Relaxed surfaces of Fe4Ga3Ag5Se12 (I-4)

Miller indices refer to the conventional cell with roughly a = 5.9 Å, c = 34.0 Å. A slab's termination, or an adsorbate's site, needn't be the most stable one. Unless it was free, the lattice is the bulk crystal's, which may come from another functional.

A (110) slab (15 Ag, 12 Fe, 9 Ga and 36 Se atoms, net moment 2 μB), relaxed in r2SCAN with the first 24 atoms held:
72
Lattice="8.2908 0 0 -4.1454 16.9465 0 0 0 25.05" pbc="T T F"
Se 1.955 4.2 11.345
Se -2.213 9.886 11.352
Se 2.052 15.622 11.369
Fe 0 0 11.492
Ga 4.145 0 11.492
Ga 0 5.619 11.492
Ag 4.145 5.653 11.492
Ag 0 11.294 11.492
Ga 4.145 11.327 11.492
Se 6.336 4.2 11.638
Se 2.213 9.886 11.632
Se -2.052 15.622 11.615
Se 0.14 7.06 13.424
Se 4.292 12.746 13.447
Se 4.268 1.324 13.544
Se -0.123 1.324 13.585
Ag 2.073 2.821 13.565
Fe 6.218 2.793 13.565
Ag -2.073 8.473 13.565
Fe 2.073 8.473 13.565
Ag 2.073 14.126 13.565
Fe -2.073 14.153 13.565
Se 4.006 7.06 13.705
Se -0.146 12.746 13.682
Se 6.016 4.192 6.808
Se 1.853 9.911 6.799
Se -2.112 15.763 6.95
Se 2.171 4.097 7.359
Se -1.949 9.729 7.407
Se 2.124 15.547 7.357
Ag -0.156 5.172 7.873
Ga 4.219 5.19 7.855
Ag 3.994 10.763 7.904
Ga 0.081 10.869 7.902
Fe -0.055 16.501 8.034
Ga 4.219 16.554 7.971
Ag 6.185 3.235 9.206
Ag 1.971 8.815 9.174
Ag -2.194 14.358 9.179
Se 4.135 7.111 9.254
Se 0.008 12.799 9.286
Fe 2.022 2.822 9.374
Fe 6.159 8.432 9.411
Fe 2.03 14.136 9.383
Se 0.01 1.412 9.508
Se 4.045 1.425 9.537
Se -0.119 7.122 9.591
Se 4.008 12.776 9.562
Se 6.108 4.379 15.382
Se 1.994 9.979 15.422
Se -2.075 15.592 15.489
Fe -0.012 16.918 15.589
Ga 0.001 0.053 15.67
Se 1.997 4.363 15.72
Ga 4.045 5.626 15.674
Se -2.103 9.981 15.739
Ga -0.055 11.258 15.671
Se 2.066 15.642 15.733
Ag -0.109 6.057 15.908
Ag 4.047 11.677 15.964
Fe 2.087 2.288 16.854
Fe 6.301 7.895 16.896
Ag 6.318 2.42 16.988
Fe 2.131 13.585 17.016
Ag 1.903 8.017 17.125
Ag -2.187 13.578 17.187
Se 4.057 1.23 17.526
Se 0.155 1.189 17.734
Se 4.244 6.944 17.654
Se 0.113 12.525 17.674
Se -0.252 7.203 18.229
Se 3.923 12.917 18.256

A (110) slab (15 Ag, 12 Fe, 9 Ga and 36 Se atoms, net moment 2 μB), relaxed in r2SCAN with the first 36 atoms held:
72
Lattice="8.2908 0 0 -4.1454 16.9465 0 0 0 25.05" pbc="T T F"
Se 1.853 9.911 5.549
Se 6.016 4.192 5.558
Se -2.112 15.763 5.7
Se 2.171 4.097 6.109
Se 2.124 15.547 6.107
Se -1.949 9.729 6.157
Ag -0.156 5.172 6.623
Ga 4.219 5.19 6.605
Ag 3.994 10.763 6.654
Ga 0.081 10.869 6.652
Ga 4.219 16.554 6.721
Fe -0.055 16.501 6.784
Ag 1.971 8.815 7.924
Ag -2.194 14.358 7.929
Ag 6.185 3.235 7.956
Se 4.135 7.111 8.004
Se 0.008 12.799 8.036
Fe 2.022 2.822 8.124
Fe 2.03 14.136 8.133
Fe 6.159 8.432 8.161
Se 0.01 1.412 8.258
Se 4.045 1.425 8.287
Se -0.119 7.122 8.341
Se 4.008 12.776 8.312
Se 1.955 4.2 10.095
Se -2.213 9.886 10.102
Se 2.052 15.622 10.119
Fe 0 0 10.242
Ga 4.145 0 10.242
Ga 0 5.619 10.242
Ag 4.145 5.653 10.242
Ag 0 11.294 10.242
Ga 4.145 11.327 10.242
Se 6.336 4.2 10.388
Se 2.213 9.886 10.382
Se -2.052 15.622 10.365
Se 0.127 7.081 12.2
Se -0.116 1.311 12.305
Se 4.247 1.372 12.281
Fe 6.237 2.815 12.345
Fe 2.066 8.488 12.324
Se 4.321 12.699 12.263
Fe -2.052 14.093 12.261
Ag 2.099 14.086 12.299
Ag 2.035 2.921 12.428
Se 3.991 7.083 12.442
Ag -2.08 8.518 12.388
Se -0.138 12.713 12.448
Se 6.116 4.406 14.152
Se 2.003 9.983 14.196
Se -2.061 15.569 14.18
Fe -0.012 16.925 14.301
Ga 0.017 0.027 14.376
Ga 4.06 5.671 14.428
Se 2.066 15.64 14.444
Ga -0.04 11.263 14.463
Se 2.009 4.411 14.568
Se -2.097 10.003 14.554
Ag -0.106 6.092 14.685
Ag 4.041 11.671 14.804
Fe 2.098 2.273 15.582
Ag 6.297 2.398 15.707
Fe 6.323 7.914 15.698
Fe 2.135 13.621 15.785
Ag 1.902 8.037 15.914
Ag -2.174 13.616 15.948
Se 4.051 1.194 16.269
Se 0.153 1.174 16.434
Se 4.255 6.973 16.421
Se 0.123 12.553 16.448
Se -0.235 7.199 17.028
Se 3.934 12.992 17.042

A (110) slab with H added as an adsorbate (15 Ag, 12 Fe, 9 Ga, 1 H and 36 Se atoms, net moment 1.1 μB), relaxed in r2SCAN with the first 36 atoms held:
73
Lattice="8.2908 0 0 -4.1454 16.9465 0 0 0 25.05" pbc="T T F"
Se 3.923 12.917 5.543
Se -0.252 7.203 5.571
Se 0.155 1.189 6.066
Se 4.244 6.944 6.146
Se 0.113 12.525 6.126
Se 4.057 1.23 6.274
Ag -2.187 13.578 6.613
Ag 1.903 8.017 6.675
Ag 6.318 2.42 6.812
Fe 2.131 13.585 6.784
Fe 2.087 2.288 6.945
Fe 6.301 7.895 6.904
Ag 4.047 11.677 7.836
Ag -0.109 6.057 7.892
Ga 0.001 0.053 8.13
Se 1.997 4.363 8.079
Ga 4.045 5.626 8.126
Se -2.103 9.981 8.061
Ga -0.055 11.258 8.129
Se 2.066 15.642 8.067
Fe -0.012 16.918 8.211
Se -2.075 15.592 8.311
Se 6.108 4.379 8.418
Se 1.994 9.979 8.378
Se 4.006 7.06 10.095
Se -0.146 12.746 10.118
Se -0.123 1.324 10.214
Ag 2.073 2.821 10.235
Fe 6.218 2.793 10.235
Ag -2.073 8.473 10.235
Fe 2.073 8.473 10.235
Ag 2.073 14.126 10.235
Fe -2.073 14.153 10.235
Se 4.268 1.324 10.256
Se 0.14 7.06 10.375
Se 4.292 12.746 10.353
Se 6.353 4.158 12.224
Se 2.179 9.851 12.24
Se -2.006 15.54 12.243
Fe -4.112 16.864 12.193
Ga 0.006 5.601 12.302
Ag 4.172 5.653 12.305
Ag -0.038 11.292 12.317
Ga 4.1 11.325 12.328
Ga 0.047 16.927 12.28
Se 2.087 15.576 12.436
Se 1.967 4.185 12.474
Se -2.266 9.861 12.496
Se 0.088 1.294 14.229
Se -0.134 7.086 14.221
Se 3.796 12.804 14.237
Se 4.098 1.371 14.255
Fe 2.073 2.74 14.395
Fe 6.133 8.375 14.414
H 0.33 15.226 14.501
Ag 6.258 3.071 14.629
Se 4.126 7.037 14.578
Se -0.103 12.661 14.612
Fe 1.773 14.252 14.559
Ag 1.97 8.736 14.682
Ag -2.367 14.208 14.755
Ga -3.879 16.419 15.749
Fe 0.146 16.367 15.686
Ag -0.137 5.102 15.907
Ga 0.079 10.709 15.946
Ag 3.973 10.77 15.872
Ga 4.236 5.096 15.952
Se 2.182 4 16.424
Se -2 9.658 16.427
Se 2.316 15.548 16.575
Se -1.929 15.748 16.843
Se 6.045 4.122 16.995
Se 1.883 9.834 17.055

A (110) slab with CO added as an adsorbate (15 Ag, 1 C, 12 Fe, 9 Ga, 1 O and 36 Se atoms, net moment 1.4 μB), relaxed in r2SCAN with the first 36 atoms held:
74
Lattice="8.2908 0 0 -4.1454 16.9465 0 0 0 25.05" pbc="T T F"
Se 3.923 12.917 5.543
Se -0.252 7.203 5.571
Se 0.155 1.189 6.066
Se 4.244 6.944 6.146
Se 0.113 12.525 6.126
Se 4.057 1.23 6.274
Ag -2.187 13.578 6.613
Ag 1.903 8.017 6.675
Ag 6.318 2.42 6.812
Fe 2.131 13.585 6.784
Fe 2.087 2.288 6.945
Fe 6.301 7.895 6.904
Ag 4.047 11.677 7.836
Ag -0.109 6.057 7.892
Ga 0.001 0.053 8.13
Se 1.997 4.363 8.079
Ga 4.045 5.626 8.126
Se -2.103 9.981 8.061
Ga -0.055 11.258 8.129
Se 2.066 15.642 8.067
Fe -0.012 16.918 8.211
Se -2.075 15.592 8.311
Se 6.108 4.379 8.418
Se 1.994 9.979 8.378
Se 4.006 7.06 10.095
Se -0.146 12.746 10.118
Se -0.123 1.324 10.214
Ag 2.073 2.821 10.235
Fe 6.218 2.793 10.235
Ag -2.073 8.473 10.235
Fe 2.073 8.473 10.235
Ag 2.073 14.126 10.235
Fe -2.073 14.153 10.235
Se 4.268 1.324 10.256
Se 0.14 7.06 10.375
Se 4.292 12.746 10.353
Se 6.343 4.171 12.219
Se 2.215 9.843 12.238
Se -2.048 15.575 12.222
Fe 4.117 16.88 12.213
Ga -0.002 5.612 12.304
Ag 4.168 5.677 12.32
Ag 0.02 11.31 12.328
Ga 4.154 11.293 12.307
Ga 0.012 16.927 12.291
Se 1.965 4.199 12.467
Se -2.203 9.852 12.479
Se 2.031 15.567 12.455
Se 0.055 1.336 14.24
Se -0.108 7.102 14.22
Se 3.971 12.722 14.247
Se 4.06 1.384 14.26
Fe 2.053 2.765 14.387
Fe 6.166 8.4 14.417
Fe 2.012 14.102 14.442
Se -0.021 12.788 14.546
Ag 6.214 3.082 14.626
Se 4.143 7.077 14.583
Ag -2.271 14.3 14.646
Ag 1.978 8.774 14.698
Ga -3.985 16.489 15.806
Ag -0.112 5.115 15.892
Ga 4.257 5.125 15.933
Ag 3.997 10.727 15.928
Ga 0.08 10.857 15.923
Fe 0.074 16.882 16.228
Se 2.205 4.02 16.416
Se -1.944 9.703 16.415
Se 2.187 15.543 16.401
Se -2.035 15.717 16.824
Se 6.068 4.163 16.986
Se 1.847 9.912 17.047
C 4.285 1.061 17.786
O 4.239 1.597 18.787

A (110) slab (15 Ag, 12 Fe, 9 Ga and 36 Se atoms, net moment 2 μB), relaxed in r2SCAN with the first 36 atoms held:
72
Lattice="8.2908 0 0 -4.1454 16.9465 0 0 0 25.05" pbc="T T F"
Se 3.923 12.917 5.543
Se -0.252 7.203 5.571
Se 0.155 1.189 6.066
Se 4.244 6.944 6.146
Se 0.113 12.525 6.126
Se 4.057 1.23 6.274
Ag -2.187 13.578 6.613
Ag 1.903 8.017 6.675
Ag 6.318 2.42 6.812
Fe 2.131 13.585 6.784
Fe 2.087 2.288 6.945
Fe 6.301 7.895 6.904
Ag 4.047 11.677 7.836
Ag -0.109 6.057 7.892
Ga 0.001 0.053 8.13
Se 1.997 4.363 8.079
Ga 4.045 5.626 8.126
Se -2.103 9.981 8.061
Ga -0.055 11.258 8.129
Se 2.066 15.642 8.067
Fe -0.012 16.918 8.211
Se -2.075 15.592 8.311
Se 6.108 4.379 8.418
Se 1.994 9.979 8.378
Se 4.006 7.06 10.095
Se -0.146 12.746 10.118
Se -0.123 1.324 10.214
Ag 2.073 2.821 10.235
Fe 6.218 2.793 10.235
Ag -2.073 8.473 10.235
Fe 2.073 8.473 10.235
Ag 2.073 14.126 10.235
Fe -2.073 14.153 10.235
Se 4.268 1.324 10.256
Se 0.14 7.06 10.375
Se 4.292 12.746 10.353
Se 6.333 4.183 12.211
Se 2.228 9.847 12.241
Se -2.052 15.568 12.228
Fe 4.11 16.869 12.2
Ga 0.004 5.61 12.307
Ag 4.153 5.69 12.332
Ag 0.021 11.291 12.315
Ga 4.167 11.303 12.32
Ga 0.013 16.905 12.262
Se 1.963 4.195 12.472
Se -2.202 9.844 12.486
Se 2.031 15.553 12.466
Se 0.027 1.342 14.209
Se 4.057 1.39 14.228
Se -0.111 7.09 14.232
Se 4.009 12.746 14.256
Fe 2.021 2.769 14.406
Fe 6.164 8.392 14.427
Se -0.003 12.761 14.543
Fe 2.021 14.09 14.471
Ag 6.222 3.143 14.618
Se 4.141 7.069 14.603
Ag 1.977 8.77 14.694
Ag -2.21 14.315 14.689
Ga -4.036 16.523 15.789
Fe -0.02 16.492 15.76
Ag -0.147 5.113 15.922
Ag 3.992 10.738 15.923
Ga 0.077 10.839 15.94
Ga 4.23 5.12 15.963
Se 2.178 4.019 16.436
Se -1.952 9.695 16.425
Se 2.157 15.546 16.457
Se -2.08 15.787 16.862
Se 6.033 4.125 17.004
Se 1.856 9.9 17.049
